Relaxed surfaces of Rb2Ba2Ga4Mg7F24 (Fd-3m)

Miller indices refer to the conventional cell with roughly a = 16.2 Å. A slab's termination, or an adsorbate's site, needn't be the most stable one. Unless it was free, the lattice is the bulk crystal's, which may come from another functional.

A (100) slab (8 Ba, 96 F, 16 Ga, 28 Mg and 8 Rb atoms), relaxed in r2SCAN with the first 76 atoms held:
156
Lattice="11.4728 0 0 0 11.4728 0 0 0 32.125" pbc="T T F"
F 8.605 5.736 12.329
F 8.605 0 12.435
Ba 0 0 12.467
F 2.868 0 12.499
Ba 5.736 0 12.467
F 0 2.767 12.467
F 5.736 2.767 12.467
Rb 0 5.736 12.467
Rb 5.736 5.736 12.467
F 0 8.706 12.467
F 5.736 8.706 12.467
F 2.868 5.736 12.606
Ga 8.605 3.52 12.928
Ga 8.605 7.953 12.928
Mg 8.605 0 14.413
F 7.12 1.383 14.423
F 10.089 1.383 14.423
F 7.12 10.089 14.423
F 10.089 10.089 14.423
Mg 2.868 0 14.495
F 1.457 1.412 14.495
F 4.28 1.412 14.495
Mg 0.058 2.81 14.495
Mg 5.678 2.81 14.495
F 7.073 4.204 14.495
F 10.137 4.204 14.495
F 7.073 7.268 14.495
F 10.137 7.268 14.495
Mg 0.058 8.663 14.495
Mg 5.678 8.663 14.495
F 1.457 10.061 14.495
F 4.28 10.061 14.495
F 1.485 4.252 14.567
F 4.252 4.252 14.567
Mg 2.868 5.736 14.577
F 1.485 7.221 14.567
F 4.252 7.221 14.567
Ga 6.388 5.736 16.062
Ga 10.821 5.736 16.062
F 8.605 0 16.385
F 2.868 0 16.491
F 0.102 2.868 16.523
Ba 2.868 2.868 16.523
F 5.635 2.868 16.523
Rb 8.605 2.868 16.523
F 0.102 8.605 16.523
Ba 2.868 8.605 16.523
F 5.635 8.605 16.523
Rb 8.605 8.605 16.523
F 2.868 5.736 16.555
F 8.605 5.736 16.662
Ga 6.388 0 16.984
Ga 10.821 0 16.984
Mg 2.868 0 18.47
F 1.485 1.485 18.48
F 4.252 1.485 18.48
F 1.485 9.988 18.48
F 4.252 9.988 18.48
F 7.073 1.532 18.551
F 10.137 1.532 18.551
Mg 0.058 2.926 18.551
Mg 5.678 2.926 18.551
F 1.457 4.325 18.551
F 4.28 4.325 18.551
F 7.12 4.353 18.623
F 10.089 4.353 18.623
Mg 2.868 5.736 18.551
Mg 8.605 5.736 18.633
F 1.457 7.148 18.551
F 4.28 7.148 18.551
F 7.12 7.12 18.623
F 10.089 7.12 18.623
Mg 0.058 8.547 18.551
Mg 5.678 8.547 18.551
F 7.073 9.941 18.551
F 10.137 9.941 18.551
Rb 3.048 2.765 8.255
Rb 3.048 8.708 8.255
Ga 0.405 0 8.424
F 2.919 5.736 8.355
F 8.588 5.736 8.431
F 2.561 0 8.52
F 8.638 0 8.524
F 11.277 2.626 8.492
F 5.956 2.79 8.494
Ba 8.578 2.842 8.541
Ba 8.578 8.631 8.541
F 5.956 8.683 8.494
F 11.277 8.847 8.492
Ga 0.882 5.736 8.774
Ga 4.984 5.736 8.815
F 1.351 4.217 10.326
F 1.351 7.256 10.326
Mg 5.797 2.799 10.434
Mg 11.411 2.825 10.434
F 4.405 4.225 10.384
F 7.234 4.238 10.427
F 9.988 4.238 10.386
Mg 8.604 5.736 10.352
F 4.405 7.247 10.384
F 7.234 7.235 10.427
F 9.988 7.235 10.386
Mg 11.411 8.648 10.434
Mg 5.797 8.674 10.434
Mg 2.897 0 10.487
Mg 8.594 0 10.469
F 1.339 1.338 10.459
F 4.318 1.394 10.489
F 7.203 1.412 10.518
F 10.019 1.398 10.521
F 1.339 10.135 10.459
F 4.318 10.079 10.489
F 7.203 10.061 10.518
F 10.019 10.075 10.521
Ga 2.885 3.538 11.959
Ga 2.885 7.935 11.959
Ga 8.609 2.182 20.082
Ga 8.609 9.291 20.082
F 2.828 0 20.468
F 2.894 5.736 20.545
Rb 5.634 0 20.602
F 5.781 2.956 20.578
F 11.466 2.989 20.552
Ba 0.029 5.736 20.587
Ba 5.72 5.736 20.588
F 8.603 5.736 20.583
F 5.781 8.517 20.578
F 11.466 8.484 20.552
Rb 0.06 0 20.695
F 8.584 0 20.689
Ga 2.766 2.257 21.319
Ga 2.766 9.215 21.319
Mg 5.913 2.922 22.521
Mg 11.305 2.915 22.508
Mg 2.888 5.736 22.491
Mg 8.615 5.736 22.511
Mg 5.913 8.551 22.521
Mg 11.305 8.558 22.508
Mg 8.645 0 22.643
F 1.321 1.695 22.602
F 1.379 4.398 22.575
F 4.403 4.375 22.616
F 7.172 4.392 22.645
F 10.064 4.4 22.638
F 1.379 7.075 22.575
F 4.403 7.098 22.616
F 7.172 7.081 22.645
F 10.064 7.073 22.638
F 1.321 9.778 22.602
F 10.026 1.434 22.747
F 10.026 10.038 22.747
F 7.198 1.396 22.815
F 7.198 10.077 22.815
F 4.619 1.499 22.965
F 4.619 9.973 22.965
Ga 5.171 0 24.264

A (100) slab (8 Ba, 96 F, 16 Ga, 28 Mg and 8 Rb atoms), relaxed in r2SCAN:
156
Lattice="11.4728 0 0 0 11.4728 0 0 0 32.1889" pbc="T T F"
Rb 5.317 5.736 7.648
F 8.336 0 7.972
F 5.722 2.619 8.031
F 5.722 8.854 8.031
Ba 5.918 0 8.069
F 2.82 5.736 8.064
Ga 8.612 4.063 8.425
Ga 8.612 7.41 8.425
Mg 8.763 0 9.828
F 10.134 4.074 9.755
F 10.134 7.399 9.755
F 10.082 1.458 9.915
Mg 5.661 2.814 9.946
F 7.19 4.162 9.874
Mg 2.832 5.736 9.911
F 7.19 7.311 9.874
Mg 5.661 8.658 9.946
F 10.082 10.015 9.915
F 4.231 1.346 9.974
F 1.545 1.488 10.02
F 1.545 9.985 10.02
F 4.231 10.127 9.974
F 7.116 1.371 10.052
F 4.223 4.227 10.076
F 4.223 7.246 10.076
F 7.116 10.101 10.052
Mg 2.797 0 10.202
Mg 0.047 2.704 10.153
F 1.34 4.285 10.207
F 1.34 7.188 10.207
Mg 0.047 8.769 10.153
Ga 11.359 5.736 11.375
Ga 6.361 5.736 11.717
F 8.646 0 11.861
F 5.653 2.894 12.005
Rb 8.625 2.907 12.007
F 2.8 5.736 12.032
F 5.653 8.579 12.005
Rb 8.625 8.566 12.007
F 2.848 0 12.096
F 0.08 2.885 12.093
Ba 2.914 2.916 12.053
F 0.08 8.588 12.093
Ba 2.914 8.557 12.053
F 8.403 5.736 12.172
Ga 6.469 0 12.284
Ga 10.793 0 12.541
Mg 2.872 0 14.04
F 1.494 1.496 14.029
F 4.268 1.491 13.987
F 4.284 4.333 14.037
F 4.284 7.14 14.037
F 1.494 9.976 14.029
F 4.268 9.982 13.987
F 10.15 1.509 14.062
F 7.134 1.591 14.071
Mg 0.06 2.918 14.104
Mg 5.691 2.917 14.051
F 1.45 4.336 14.056
F 7.094 4.375 14.121
F 10.096 4.356 14.129
Mg 2.866 5.736 14.064
Mg 8.624 5.736 14.125
F 1.45 7.136 14.056
F 7.094 7.098 14.121
F 10.096 7.117 14.129
Mg 0.06 8.555 14.104
Mg 5.691 8.556 14.051
F 7.134 9.882 14.071
F 10.15 9.964 14.062
Ga 8.581 2.223 15.599
Ga 8.581 9.25 15.599
F 2.873 0 15.995
Rb 5.748 0 16.031
F 0.007 2.981 16.111
F 5.744 2.981 16.078
F 2.872 5.736 16.066
Ba 5.733 5.736 16.093
F 8.609 5.736 16.123
Ba 11.469 5.736 16.096
F 0.007 8.492 16.111
F 5.744 8.492 16.078
Rb 0.012 0 16.158
F 8.609 0 16.194
Ga 2.845 2.223 16.59
Ga 2.845 9.25 16.59
Mg 8.609 0 18.149
F 4.413 1.509 18.127
F 1.397 1.591 18.118
Mg 5.796 2.918 18.084
Mg 11.428 2.917 18.138
F 7.186 4.336 18.133
F 1.358 4.375 18.068
F 4.359 4.356 18.059
Mg 2.888 5.736 18.064
Mg 8.603 5.736 18.124
F 1.358 7.098 18.068
F 4.359 7.117 18.059
F 7.186 7.136 18.133
Mg 5.796 8.555 18.084
Mg 11.428 8.556 18.138
F 1.397 9.882 18.118
F 4.413 9.964 18.127
F 7.23 1.496 18.16
F 10.005 1.491 18.202
F 10.021 4.333 18.152
F 10.021 7.14 18.152
F 7.23 9.976 18.16
F 10.005 9.982 18.202
Ga 5.056 0 19.648
Ga 0.732 0 19.905
F 2.667 5.736 20.017
F 8.584 0 20.093
F 5.816 2.885 20.096
Ba 8.65 2.916 20.136
F 5.816 8.588 20.096
Ba 8.65 8.557 20.136
Rb 2.889 2.907 20.182
F 11.389 2.894 20.184
F 8.537 5.736 20.157
Rb 2.889 8.566 20.182
F 11.389 8.579 20.184
F 2.909 0 20.328
Ga 0.624 5.736 20.472
Ga 5.622 5.736 20.813
Mg 8.533 0 21.987
Mg 5.783 2.704 22.036
F 7.077 4.285 21.982
F 7.077 7.188 21.982
Mg 5.783 8.769 22.036
F 1.38 1.371 22.137
F 9.959 4.227 22.113
F 9.959 7.246 22.113
F 1.38 10.101 22.137
F 9.967 1.346 22.215
F 7.282 1.488 22.168
Mg 11.398 2.814 22.243
Mg 11.398 8.658 22.243
F 7.282 9.985 22.168
F 9.967 10.127 22.215
F 4.346 1.458 22.274
F 1.453 4.162 22.315
Mg 8.568 5.736 22.278
F 1.453 7.311 22.315
F 4.346 10.015 22.274
Mg 3.027 0 22.36
F 4.398 4.074 22.434
F 4.398 7.399 22.434
Ga 2.876 4.063 23.764
Ga 2.876 7.41 23.764
Ba 0.181 0 24.12
F 8.556 5.736 24.124
F 2.6 0 24.217
F 11.459 2.619 24.158
F 11.459 8.854 24.158
Rb 11.053 5.736 24.541

A (100) slab (8 Ba, 96 F, 16 Ga, 28 Mg and 8 Rb atoms), relaxed in r2SCAN with the first 67 atoms held:
156
Lattice="11.4728 0 0 0 11.4728 0 0 0 32.0184" pbc="T T F"
F 2.868 5.736 12.177
Ga 8.605 3.52 12.499
Ga 8.605 7.953 12.499
Mg 8.605 0 13.984
F 7.12 1.383 13.995
F 10.089 1.383 13.995
F 7.12 10.089 13.995
F 10.089 10.089 13.995
Mg 2.868 0 14.066
F 1.457 1.412 14.066
F 4.28 1.412 14.066
Mg 0.058 2.81 14.066
Mg 5.678 2.81 14.066
F 7.073 4.204 14.066
F 10.137 4.204 14.066
F 1.485 4.252 14.138
F 4.252 4.252 14.138
Mg 2.868 5.736 14.148
F 1.485 7.221 14.138
F 4.252 7.221 14.138
F 7.073 7.268 14.066
F 10.137 7.268 14.066
Mg 0.058 8.663 14.066
Mg 5.678 8.663 14.066
F 1.457 10.061 14.066
F 4.28 10.061 14.066
Ga 6.388 5.736 15.634
Ga 10.821 5.736 15.634
F 8.605 0 15.956
F 2.868 0 16.062
F 0.102 2.868 16.094
Ba 2.868 2.868 16.094
F 5.635 2.868 16.094
Rb 8.605 2.868 16.094
F 2.868 5.736 16.126
F 0.102 8.605 16.094
Ba 2.868 8.605 16.094
F 5.635 8.605 16.094
Rb 8.605 8.605 16.094
F 8.605 5.736 16.233
Ga 6.388 0 16.555
Ga 10.821 0 16.555
Mg 2.868 0 18.041
F 1.485 1.485 18.051
F 4.252 1.485 18.051
F 7.073 1.532 18.123
F 10.137 1.532 18.123
Mg 0.058 2.926 18.123
Mg 5.678 2.926 18.123
F 1.457 4.325 18.123
F 4.28 4.325 18.123
Mg 2.868 5.736 18.123
F 1.457 7.148 18.123
F 4.28 7.148 18.123
Mg 0.058 8.547 18.123
Mg 5.678 8.547 18.123
F 7.073 9.941 18.123
F 10.137 9.941 18.123
F 1.485 9.988 18.051
F 4.252 9.988 18.051
F 7.12 4.353 18.194
F 10.089 4.353 18.194
Mg 8.605 5.736 18.204
F 7.12 7.12 18.194
F 10.089 7.12 18.194
Ga 8.605 2.216 19.69
Ga 8.605 9.256 19.69
Rb 2.868 2.556 7.787
Rb 2.868 8.917 7.787
F 8.605 5.736 8.022
F 2.868 0 8.106
F 8.605 0 8.13
Ba 8.605 2.811 8.132
F 5.969 2.854 8.068
F 11.24 2.854 8.068
F 5.969 8.619 8.068
F 11.24 8.619 8.068
Ba 8.605 8.662 8.132
Ga 0.878 5.736 8.479
Ga 4.859 5.736 8.479
F 1.305 4.312 9.898
F 4.431 4.312 9.898
Mg 8.605 5.736 9.947
F 1.305 7.16 9.898
F 4.431 7.16 9.898
Mg 2.868 0 10.007
Mg 5.781 2.807 9.993
Mg 11.428 2.807 9.993
F 7.207 4.272 9.999
F 10.002 4.272 9.999
F 7.207 7.201 9.999
F 10.002 7.201 9.999
Mg 5.781 8.666 9.993
Mg 11.428 8.666 9.993
Mg 8.605 0 10.067
F 1.415 1.433 10.115
F 4.322 1.433 10.115
F 7.198 1.424 10.121
F 10.011 1.424 10.121
F 1.415 10.04 10.115
F 4.322 10.04 10.115
F 7.198 10.049 10.121
F 10.011 10.049 10.121
Ga 2.868 3.454 11.648
Ga 2.868 8.019 11.648
F 8.605 5.736 11.937
Ba 0.018 0 12.017
Ba 5.718 0 12.017
F 8.605 0 12.042
F 0.077 2.814 12.04
F 5.659 2.814 12.04
F 0.077 8.659 12.04
F 5.659 8.659 12.04
F 2.868 0 12.059
Rb 5.749 5.736 12.056
Rb 11.461 5.736 12.056
F 2.868 0 20.018
Rb 0.079 0 20.137
Rb 5.658 0 20.137
F 5.765 2.899 20.13
F 11.444 2.899 20.13
F 8.605 5.736 20.143
F 5.765 8.574 20.13
F 11.444 8.574 20.13
Ba 0.068 5.736 20.178
F 2.868 5.736 20.155
Ba 5.668 5.736 20.178
F 8.605 0 20.304
Ga 2.868 2.4 20.871
Ga 2.868 9.073 20.871
F 1.325 4.264 22.023
F 4.411 4.264 22.023
F 1.325 7.209 22.023
F 4.411 7.209 22.023
Mg 5.919 2.924 22.086
Mg 11.29 2.924 22.086
Mg 8.605 5.736 22.067
Mg 5.919 8.549 22.086
Mg 11.29 8.549 22.086
Mg 8.605 0 22.246
F 7.174 4.386 22.179
F 10.036 4.386 22.179
F 7.174 7.087 22.179
F 10.036 7.087 22.179
F 7.174 1.394 22.414
F 10.035 1.394 22.414
F 1.171 1.497 22.41
F 4.566 1.497 22.41
Mg 2.868 5.736 22.362
F 1.171 9.976 22.41
F 4.566 9.976 22.41
F 7.174 10.079 22.414
F 10.035 10.079 22.414
Ga 0.671 0 23.77
Ga 5.065 0 23.77
F 2.868 5.736 24.16

A (111) slab (8 Ba, 96 F, 16 Ga, 28 Mg and 8 Rb atoms), relaxed in r2SCAN with the first 94 atoms held:
156
Lattice="11.4728 0 0 -5.7364 9.9357 0 0 0 34.555" pbc="T T F"
F 0.102 1.656 12.634
Ba 2.868 1.656 12.634
F 5.635 1.656 12.634
Rb 8.605 1.656 12.634
F -1.383 4.228 12.634
F 7.12 4.228 12.634
F -2.868 6.65 12.615
Ba 0 6.624 12.634
Ba 5.736 6.624 12.634
F 1.383 9.02 12.634
F 4.353 9.02 12.634
F -4.28 9.095 12.615
F -1.457 9.095 12.615
F 1.457 4.153 12.652
F 4.28 4.153 12.652
F 2.868 6.598 12.652
Mg -2.868 5.035 13.757
Mg 2.868 4.968 13.805
Mg -5.678 9.902 13.757
Mg -0.058 9.902 13.757
F 7.073 0.771 14.896
F 10.137 0.771 14.896
F 1.485 0.857 14.893
F 4.252 0.857 14.893
F 8.605 3.425 14.896
F -1.383 5.825 14.893
F 7.12 5.825 14.893
F 0 8.221 14.893
F 5.736 8.221 14.893
F 2.868 3.338 14.957
F 1.457 5.783 14.957
F 4.28 5.783 14.957
Ga -0.652 2.936 15.242
Ga 6.388 2.936 15.242
Ga 2.868 9.032 15.242
Ga -2.868 8.28 15.774
Mg 2.868 1.723 16.099
Mg 0.058 6.59 16.099
Mg 5.678 6.59 16.099
F 2.868 0.113 17.238
F -1.336 7.395 17.238
F 7.073 7.395 17.238
Rb 0 0 17.318
Rb 5.736 0 17.318
F 1.485 2.572 17.318
F 4.252 2.572 17.318
Rb -2.868 4.968 17.318
F 0.102 4.968 17.318
Ba 2.868 4.968 17.318
F 5.635 4.968 17.318
F 1.485 7.364 17.318
F 4.252 7.364 17.318
F -1.336 2.54 17.397
F 7.073 2.54 17.397
F 2.868 9.823 17.397
Mg 0.058 3.345 18.536
Mg 5.678 3.345 18.536
Mg 2.868 8.213 18.536
Ga 8.605 1.656 18.861
Ga 2.868 0.903 19.393
Ga -0.652 7 19.393
Ga 6.388 7 19.393
F 0 1.715 19.742
F 5.736 1.715 19.742
F -1.383 4.111 19.742
F 7.12 4.111 19.742
F 1.457 4.153 19.678
F 4.28 4.153 19.678
F -2.868 6.511 19.739
F 2.868 6.598 19.678
F 1.485 9.078 19.742
F 4.252 9.078 19.742
F -4.4 9.164 19.739
F -1.336 9.164 19.739
Mg 2.868 4.968 20.83
Mg 5.794 0.033 20.878
Mg 11.415 0.033 20.878
Mg 8.605 4.901 20.878
F 7.193 0.841 22.02
F 10.016 0.841 22.02
F 1.383 0.916 22.001
F 4.353 0.916 22.001
Ba 0 3.312 22.001
F 2.868 3.338 21.983
Ba 5.736 3.312 22.001
F 8.605 3.286 22.02
F -1.383 5.708 22.001
F 7.12 5.708 22.001
F 1.457 5.783 21.983
F 4.28 5.783 21.983
Rb -2.868 8.28 22.001
F 0.102 8.28 22.001
Ba 2.868 8.28 22.001
F 5.635 8.28 22.001
Rb 0.103 3.372 7.882
Rb 5.633 3.372 7.882
Rb 2.868 8.16 7.882
F 2.868 3.293 8.12
F 1.418 5.805 8.12
F 4.319 5.805 8.12
Ba -2.868 8.28 8.117
F 1.461 0.759 8.176
F 4.276 0.759 8.176
F -1.48 5.853 8.176
F 7.216 5.853 8.176
F -0.073 8.291 8.176
F 5.809 8.291 8.176
Mg 2.868 1.662 9.19
Mg 0.005 6.621 9.19
Mg 5.731 6.621 9.19
Ga 2.868 4.968 9.474
Ga 5.961 0.13 9.774
Ga 11.248 0.13 9.774
Ga 8.605 4.709 9.774
F -1.227 2.603 10.185
F 6.964 2.603 10.185
F 2.868 9.697 10.185
F 1.502 2.42 10.438
F 4.235 2.42 10.438
F -0.022 5.059 10.438
F 5.758 5.059 10.438
F 1.345 7.426 10.438
F 4.392 7.426 10.438
F -4.267 7.472 10.376
F -1.469 7.472 10.376
F -2.868 9.895 10.376
Mg 0.027 3.328 11.451
Mg 5.709 3.328 11.451
Mg 2.868 8.249 11.451
Mg -2.868 8.28 11.512
Mg 2.868 1.716 23.072
Mg 0.052 6.594 23.072
Mg 5.685 6.594 23.072
Mg 8.605 1.656 23.325
F 2.868 0.014 24.24
F 1.421 2.442 24.203
F 4.316 2.442 24.203
F -0.043 4.977 24.203
F 5.779 4.977 24.203
F -1.422 7.445 24.24
F 7.159 7.445 24.24
F 1.405 7.484 24.203
F 4.332 7.484 24.203
F -1.339 2.539 24.41
F 7.075 2.539 24.41
F 2.868 9.826 24.41
Ga -2.868 5.896 24.731
Ga -4.933 9.472 24.731
Ga -0.803 9.472 24.731
Mg 0.199 3.427 25.254
Mg 5.538 3.427 25.254
Mg 2.868 8.051 25.254
F 1.111 3.953 26.765
F 4.626 3.953 26.765
F 2.868 6.997 26.765
Ga 2.868 4.968 27.753

A (111) slab (8 Ba, 96 F, 16 Ga, 28 Mg and 8 Rb atoms), relaxed in r2SCAN with the first 94 atoms held:
156
Lattice="11.4728 0 0 -5.7364 9.9357 0 0 0 34.555" pbc="T T F"
F 0.102 1.656 12.634
Ba 2.868 1.656 12.634
F 5.635 1.656 12.634
Rb 8.605 1.656 12.634
F -1.383 4.228 12.634
F 7.12 4.228 12.634
F -2.868 6.65 12.615
Ba 0 6.624 12.634
Ba 5.736 6.624 12.634
F 1.383 9.02 12.634
F 4.353 9.02 12.634
F -4.28 9.095 12.615
F -1.457 9.095 12.615
F 1.457 4.153 12.652
F 4.28 4.153 12.652
F 2.868 6.598 12.652
Mg -2.868 5.035 13.757
Mg 2.868 4.968 13.805
Mg -5.678 9.902 13.757
Mg -0.058 9.902 13.757
F 7.073 0.771 14.896
F 10.137 0.771 14.896
F 1.485 0.857 14.893
F 4.252 0.857 14.893
F 8.605 3.425 14.896
F -1.383 5.825 14.893
F 7.12 5.825 14.893
F 0 8.221 14.893
F 5.736 8.221 14.893
F 2.868 3.338 14.957
F 1.457 5.783 14.957
F 4.28 5.783 14.957
Ga -0.652 2.936 15.242
Ga 6.388 2.936 15.242
Ga 2.868 9.032 15.242
Ga -2.868 8.28 15.774
Mg 2.868 1.723 16.099
Mg 0.058 6.59 16.099
Mg 5.678 6.59 16.099
F 2.868 0.113 17.238
F -1.336 7.395 17.238
F 7.073 7.395 17.238
Rb 0 0 17.318
Rb 5.736 0 17.318
F 1.485 2.572 17.318
F 4.252 2.572 17.318
Rb -2.868 4.968 17.318
F 0.102 4.968 17.318
Ba 2.868 4.968 17.318
F 5.635 4.968 17.318
F 1.485 7.364 17.318
F 4.252 7.364 17.318
F -1.336 2.54 17.397
F 7.073 2.54 17.397
F 2.868 9.823 17.397
Mg 0.058 3.345 18.536
Mg 5.678 3.345 18.536
Mg 2.868 8.213 18.536
Ga 8.605 1.656 18.861
Ga 2.868 0.903 19.393
Ga -0.652 7 19.393
Ga 6.388 7 19.393
F 0 1.715 19.742
F 5.736 1.715 19.742
F -1.383 4.111 19.742
F 7.12 4.111 19.742
F 1.457 4.153 19.678
F 4.28 4.153 19.678
F -2.868 6.511 19.739
F 2.868 6.598 19.678
F 1.485 9.078 19.742
F 4.252 9.078 19.742
F -4.4 9.164 19.739
F -1.336 9.164 19.739
Mg 2.868 4.968 20.83
Mg 5.794 0.033 20.878
Mg 11.415 0.033 20.878
Mg 8.605 4.901 20.878
F 7.193 0.841 22.02
F 10.016 0.841 22.02
F 1.383 0.916 22.001
F 4.353 0.916 22.001
Ba 0 3.312 22.001
F 2.868 3.338 21.983
Ba 5.736 3.312 22.001
F 8.605 3.286 22.02
F -1.383 5.708 22.001
F 7.12 5.708 22.001
F 1.457 5.783 21.983
F 4.28 5.783 21.983
Rb -2.868 8.28 22.001
F 0.102 8.28 22.001
Ba 2.868 8.28 22.001
F 5.635 8.28 22.001
Rb 0.096 3.367 7.882
Rb 5.64 3.367 7.882
Rb 2.868 8.169 7.882
F 2.868 3.306 8.131
F 1.429 5.799 8.131
F 4.307 5.799 8.131
Ba -2.868 8.28 8.116
F 1.463 0.765 8.17
F 4.274 0.765 8.17
F -1.475 5.852 8.17
F 7.211 5.852 8.17
F -0.069 8.287 8.17
F 5.806 8.287 8.17
Mg 2.868 1.661 9.191
Mg 0.004 6.622 9.191
Mg 5.732 6.622 9.191
Ga 2.868 4.968 9.462
Ga 5.968 0.134 9.786
Ga 11.241 0.134 9.786
Ga 8.605 4.7 9.786
F -1.228 2.603 10.186
F 6.965 2.603 10.186
F 2.868 9.698 10.186
F 1.501 2.421 10.435
F 4.236 2.421 10.435
F -0.021 5.057 10.435
F 5.758 5.057 10.435
F 1.346 7.426 10.435
F 4.39 7.426 10.435
F -4.267 7.472 10.375
F -1.469 7.472 10.375
F -2.868 9.896 10.375
Mg 0.028 3.328 11.455
Mg 5.708 3.328 11.455
Mg 2.868 8.247 11.455
Mg -2.868 8.28 11.514
Mg 2.868 1.712 23.074
Mg 0.048 6.596 23.074
Mg 5.688 6.596 23.074
Mg 8.605 1.656 23.329
F 2.868 0.01 24.245
F 1.42 2.441 24.202
F 4.316 2.441 24.202
F -0.044 4.977 24.202
F 5.781 4.977 24.202
F -1.425 7.447 24.245
F 7.162 7.447 24.245
F 1.404 7.486 24.202
F 4.333 7.486 24.202
F -1.339 2.539 24.408
F 7.075 2.539 24.408
F 2.868 9.825 24.408
Ga -2.868 5.928 24.811
Ga -4.905 9.456 24.811
Ga -0.831 9.456 24.811
Mg 0.199 3.427 25.254
Mg 5.537 3.427 25.254
Mg 2.868 8.05 25.254
F 1.112 3.954 26.764
F 4.624 3.954 26.764
F 2.868 6.996 26.764
Ga 2.868 4.968 27.753

A (110) slab (8 Ba, 96 F, 16 Ga, 28 Mg and 8 Rb atoms), relaxed in r2SCAN with the first 62 atoms held:
156
Lattice="11.4728 0 0 0 16.225 0 0 0 27.2994" pbc="T T F"
Rb 0 0 12.202
Rb 5.736 0 12.202
F 8.605 0.139 12.202
Mg 8.605 2.11 12.202
Ga 0.652 3.595 12.202
Ga 5.085 3.595 12.202
F 8.605 4.088 12.202
F 2.868 4.195 12.202
Mg 8.605 6.084 12.202
Mg 2.868 6.166 12.202
Ba 0 8.112 12.202
F 2.868 8.144 12.202
Ba 5.736 8.112 12.202
F 8.605 8.081 12.202
Mg 2.868 10.141 12.202
Mg 8.605 10.059 12.202
F 8.605 12.03 12.202
F 2.868 12.137 12.202
Ga 6.388 12.63 12.202
Ga 10.821 12.63 12.202
Mg 2.868 14.115 12.202
F 2.868 16.086 12.202
F 7.193 6.084 13.613
F 10.016 6.084 13.613
F 1.383 6.156 13.585
F 4.353 6.156 13.585
F 1.457 10.141 13.613
F 4.28 10.141 13.613
F 7.12 10.069 13.585
F 10.089 10.069 13.585
F 1.336 2.028 13.734
F 4.4 2.028 13.734
F 7.221 2.1 13.686
F 9.988 2.1 13.686
F 1.485 14.125 13.686
F 4.252 14.125 13.686
F 7.073 14.197 13.734
F 10.137 14.197 13.734
Ga 2.868 0.461 14.418
Ga 8.605 15.764 14.418
Mg 5.794 6.084 15.012
Mg 11.415 6.084 15.012
F 0 8.112 14.968
F 5.736 8.112 14.968
Mg 0.058 10.141 15.012
Mg 5.678 10.141 15.012
Mg 5.794 2.028 15.128
Mg 11.415 2.028 15.128
Rb 2.868 4.056 15.07
F 5.838 4.056 15.07
Ba 8.605 4.056 15.07
F 11.371 4.056 15.07
F 0.102 12.169 15.07
Ba 2.868 12.169 15.07
F 5.635 12.169 15.07
Rb 8.605 12.169 15.07
Mg 0.058 14.197 15.128
Mg 5.678 14.197 15.128
F 0 0 15.171
F 5.736 0 15.171
Ga 2.868 7.652 15.721
Ga 8.605 8.573 15.721
Ga 2.719 7.486 7.31
Ga 8.425 8.6 7.483
F 7.427 2.3 8.003
F 1.477 6.096 7.999
F 4.239 6.316 8.005
F 7.145 10.121 8.028
F 9.936 5.907 8.14
F 9.893 9.826 8.065
F 1.27 10.38 8.129
F 3.971 13.916 8.052
F 0.327 13.087 8.413
F 11.469 0.259 8.908
F 11.42 3.854 9.041
F 5.901 4.383 9.09
Rb 8.793 12.104 9.053
F 5.747 16.076 9.093
Mg 6.146 1.745 9.208
Rb 2.964 4.162 9.17
Ba 2.685 12.062 9.228
F 5.552 12.072 9.171
Mg 5.398 14.12 9.249
Ba 8.524 4.25 9.285
Mg 11.459 6.02 9.299
Mg 11.415 9.778 9.293
Mg 0.221 14.647 9.337
Mg 5.554 6.257 9.413
Mg 11.407 2.054 9.52
F 5.735 8.194 9.456
Mg 5.874 10.155 9.474
F 0.033 7.936 9.559
Ga 2.994 0.399 9.891
Ga 8.485 15.759 9.91
F 4.413 1.937 10.055
F 7.164 14.128 10.155
F 10.094 14.434 10.352
F 1.555 1.937 10.464
F 9.912 2.087 10.653
F 7.17 6.18 10.681
F 4.253 10.148 10.656
F 1.495 14.218 10.693
F 7.176 2.083 10.792
F 1.39 5.987 10.809
F 10.057 5.97 10.833
F 1.365 10.142 10.804
F 10.092 10.113 10.771
F 4.272 14.136 10.809
F 4.307 6.18 10.856
F 7.168 10.108 10.866
F 1.444 6.276 16.275
F 4.299 6.282 16.276
F 7.173 9.943 16.277
F 10.029 9.951 16.273
F 7.266 2.092 16.4
F 4.207 14.133 16.402
F 4.34 1.918 16.469
F 1.387 1.994 16.459
F 10.009 2.066 16.467
F 7.146 5.974 16.468
F 10.07 5.986 16.476
F 1.403 10.241 16.475
F 4.326 10.251 16.469
F 1.463 14.157 16.467
F 10.084 14.231 16.456
F 7.135 14.308 16.468
Mg 8.603 5.894 17.699
Mg 2.87 10.331 17.7
Mg 2.834 1.965 17.824
F 8.647 4.034 17.824
F 2.825 12.191 17.825
Mg 8.639 14.261 17.823
F 8.725 0.008 17.858
Mg 8.567 2.031 17.943
F 3.145 3.893 17.91
F 8.331 12.332 17.909
Mg 2.905 14.194 17.944
F 2.748 16.218 17.858
Ba 0 0.001 17.985
Rb 0.002 8.109 18.135
Ba 5.736 0 18.192
Rb 5.736 8.112 18.158
F 8.604 7.414 18.691
F 2.867 8.812 18.692
Ga 4.836 3.925 18.988
Ga 6.638 12.298 18.984
F 7.117 1.877 19.132
F 1.313 2.059 19.129
F 10.16 14.168 19.128
F 4.354 14.35 19.134
F 4.256 2.018 19.196
F 10.161 2.05 19.155
F 1.311 14.176 19.155
F 7.216 14.206 19.194
Ga 0 3.535 19.379
Ga 11.471 12.692 19.381
